Relaxed structures: Fd-3m ZrW2(111) on R-3m MgB9N(0001)

1 cell of ZrW2(111) on 1 of MgB9N(0001), with [1-10] along [1-210]; the film is strained by +1.8% and +1.8% in the plane and −1.2% along its normal. The learned potential PET-MAD placed the film on the substrate, for up to three pairs of terminations. DFT then relaxed up to 6 Å on each side of the interface, with the rest of the substrate held and the rest of the film rigid, and the same atoms of each slab alone.

The interface (54 B, 6 Mg, 6 N, 12 W and 6 Zr atoms), relaxed in r2SCAN+rVV10:
84
Lattice="5.4759 0 0 -2.7379 4.7423 0 0 0 44.8" pbc="T T F"
Mg 5.45 0.011 6.674
B 2.739 0.655 6.783
B 1.937 2.05 6.782
B 3.545 2.05 6.77
B -0.872 2.657 7.921
B 0.871 2.66 7.923
B 0 4.17 7.922
N 0.001 0 8.739
B 0.001 1.488 9.009
B -1.448 3.998 9.008
B 1.45 3.998 9.01
B 2.738 0.099 9.622
B 1.456 2.321 9.622
B 4.023 2.322 9.622
N 2.739 1.581 9.97
B 0.001 2.143 10.672
B -0.882 3.671 10.672
B 0.884 3.672 10.672
B 0 1.006 11.921
B -1.867 4.239 11.921
B 1.867 4.239 11.921
Mg 2.738 1.581 12.062
Mg 0 3.162 13.224
B 0.871 0.503 13.365
B 4.604 0.503 13.365
B 2.738 3.736 13.365
B 1.853 1.07 14.62
B 3.623 1.07 14.62
B 2.738 2.603 14.62
N 0 3.162 15.309
B -1.283 2.421 15.649
B 1.283 2.421 15.649
B 0 4.643 15.649
B 1.283 0.741 16.292
B 4.193 0.741 16.292
B 2.738 3.26 16.292
N 0 0 16.632
B 2.738 0.559 17.321
B 1.853 2.092 17.321
B 3.623 2.092 17.321
B -0.871 2.658 18.575
B 0.871 2.658 18.575
B 0 4.168 18.575
Mg 0 0 18.717
Mg 2.738 1.581 19.878
B 0 2.155 20.02
B -0.871 3.665 20.02
B 0.871 3.665 20.02
B 0 1.019 21.275
B -1.856 4.233 21.274
B 1.856 4.233 21.274
N 2.738 1.581 21.97
B 1.458 0.842 22.313
B 4.018 0.842 22.312
B 2.738 3.058 22.313
B 0 1.679 22.928
B -1.284 3.903 22.927
B 1.284 3.902 22.928
N 0 3.161 23.183
B 0.907 0.523 23.995
B 4.566 0.525 23.992
B 2.738 3.694 23.994
Mg -0.012 3.169 25.178
B 1.881 1.088 25.427
B 3.587 1.09 25.414
B 2.736 2.569 25.427
Zr 5.467 0.005 26.214
W -1.367 2.376 27.465
W 1.36 2.376 27.452
W -0.003 4.737 27.465
Zr -2.735 4.74 29.213
W 2.737 1.58 29.674
Zr -0.007 3.165 30.222
W 1.361 0.793 31.846
W 4.101 0.796 31.844
W 2.731 3.164 31.844
Zr -0.006 3.162 33.49
W 5.472 0.002 34.012
Zr 2.733 1.583 34.567
W -0.001 1.571 36.203
W -1.379 3.961 36.203
W 1.376 3.959 36.206
Zr 2.741 1.588 37.66
W -0.004 3.17 38.141

The strained slab of Fd-3m ZrW2(111) alone (12 W and 6 Zr atoms), relaxed in r2SCAN+rVV10:
18
Lattice="5.4759 0 0 -2.7379 4.7423 0 0 0 25.6" pbc="T T F"
Zr 5.453 0.012 6.781
W -1.342 2.387 8.175
W 1.331 2.391 8.165
W -0.002 4.708 8.175
Zr 5.473 0 9.802
W 2.742 1.576 10.306
Zr 0.004 3.158 10.867
W 1.369 0.787 12.485
W 4.109 0.79 12.483
W 2.739 3.158 12.482
Zr 0.002 3.156 14.128
W -2.733 4.739 14.651
Zr 2.741 1.577 15.205
W 0.007 1.565 16.842
W -1.371 3.955 16.842
W 1.384 3.953 16.845
Zr 2.749 1.583 18.299
W 0.004 3.164 18.78

The interface (54 B, 6 Mg, 6 N, 12 W and 6 Zr atoms), relaxed in r2SCAN+rVV10:
84
Lattice="5.4759 0 0 -2.7379 4.7423 0 0 0 44.8" pbc="T T F"
Mg 5.45 0.011 6.721
B 2.739 0.655 6.83
B 1.937 2.05 6.829
B 3.545 2.05 6.817
B -0.872 2.657 7.968
B 0.871 2.66 7.97
B 0 4.17 7.969
N 0.001 0 8.786
B 0.001 1.488 9.056
B -1.448 3.998 9.055
B 1.45 3.998 9.057
B 2.738 0.099 9.669
B 1.456 2.321 9.668
B 4.023 2.322 9.669
N 2.739 1.581 10.017
B 0.001 2.143 10.719
B -0.882 3.671 10.719
B 0.884 3.672 10.719
B 0 1.006 11.968
B -1.867 4.239 11.968
B 1.867 4.239 11.968
Mg 2.738 1.581 12.109
Mg 0 3.162 13.271
B 0.871 0.503 13.412
B 4.604 0.503 13.412
B 2.738 3.736 13.412
B 1.853 1.07 14.667
B 3.623 1.07 14.667
B 2.738 2.603 14.667
N 0 3.162 15.356
B -1.283 2.421 15.696
B 1.283 2.421 15.696
B 0 4.643 15.696
B 1.283 0.741 16.338
B 4.193 0.741 16.338
B 2.738 3.26 16.338
N 0 0 16.678
B 2.738 0.559 17.368
B 1.853 2.092 17.368
B 3.623 2.092 17.368
B -0.871 2.658 18.622
B 0.871 2.658 18.622
B 0 4.168 18.622
Mg 0 0 18.764
Mg 2.738 1.581 19.925
B 0 2.155 20.067
B -0.871 3.665 20.067
B 0.871 3.665 20.067
B -0.004 1.019 21.319
B -1.852 4.231 21.331
B 1.853 4.237 21.319
N 2.727 1.587 22.018
B 4.01 0.847 22.339
B 1.451 0.848 22.357
B 2.73 3.062 22.358
B -0.017 1.685 22.966
B -1.291 3.907 23.007
B 1.271 3.915 22.966
N -0.012 3.169 23.246
B 0.863 0.53 24.046
B 4.56 0.53 24.02
B 2.711 3.731 24.047
Mg 0.474 2.891 25.186
B 1.91 1.038 25.379
B 3.661 1.05 25.389
B 2.794 2.57 25.382
W -2.655 4.696 26.406
W -1.361 2.432 27.15
W -0.049 4.711 27.15
Zr 1.416 2.347 28.47
W 4.169 0.757 29.107
Zr -1.365 3.952 29.663
W 0.015 1.581 31.223
W 1.379 3.943 31.223
W 2.74 1.582 31.264
Zr -1.369 3.953 32.864
W 1.371 2.374 33.407
Zr 4.11 0.793 33.94
W 1.372 0.8 35.586
W 0.008 3.165 35.584
W 2.738 3.167 35.584
Zr 4.115 0.8 37.13
W -1.369 3.958 37.608
Zr 1.368 2.382 38.1

The strained slab of Fd-3m ZrW2(111) alone (12 W and 6 Zr atoms), relaxed in r2SCAN+rVV10:
18
Lattice="5.4759 0 0 -2.7379 4.7423 0 0 0 25.6" pbc="T T F"
W -1.26 2.353 7.254
W -2.58 4.653 7.275
W 0.07 4.655 7.255
Zr 1.474 2.31 8.688
W 4.204 0.734 9.312
Zr -1.261 3.889 9.863
W 0.109 1.522 11.479
W 2.835 1.524 11.477
W 1.474 3.888 11.478
Zr -1.266 3.892 13.11
W 1.474 2.313 13.654
Zr 4.212 0.732 14.187
W 1.475 0.739 15.833
W 0.111 3.104 15.831
W 2.84 3.106 15.831
Zr 4.217 0.739 17.376
W -1.266 3.897 17.854
Zr 1.471 2.321 18.346
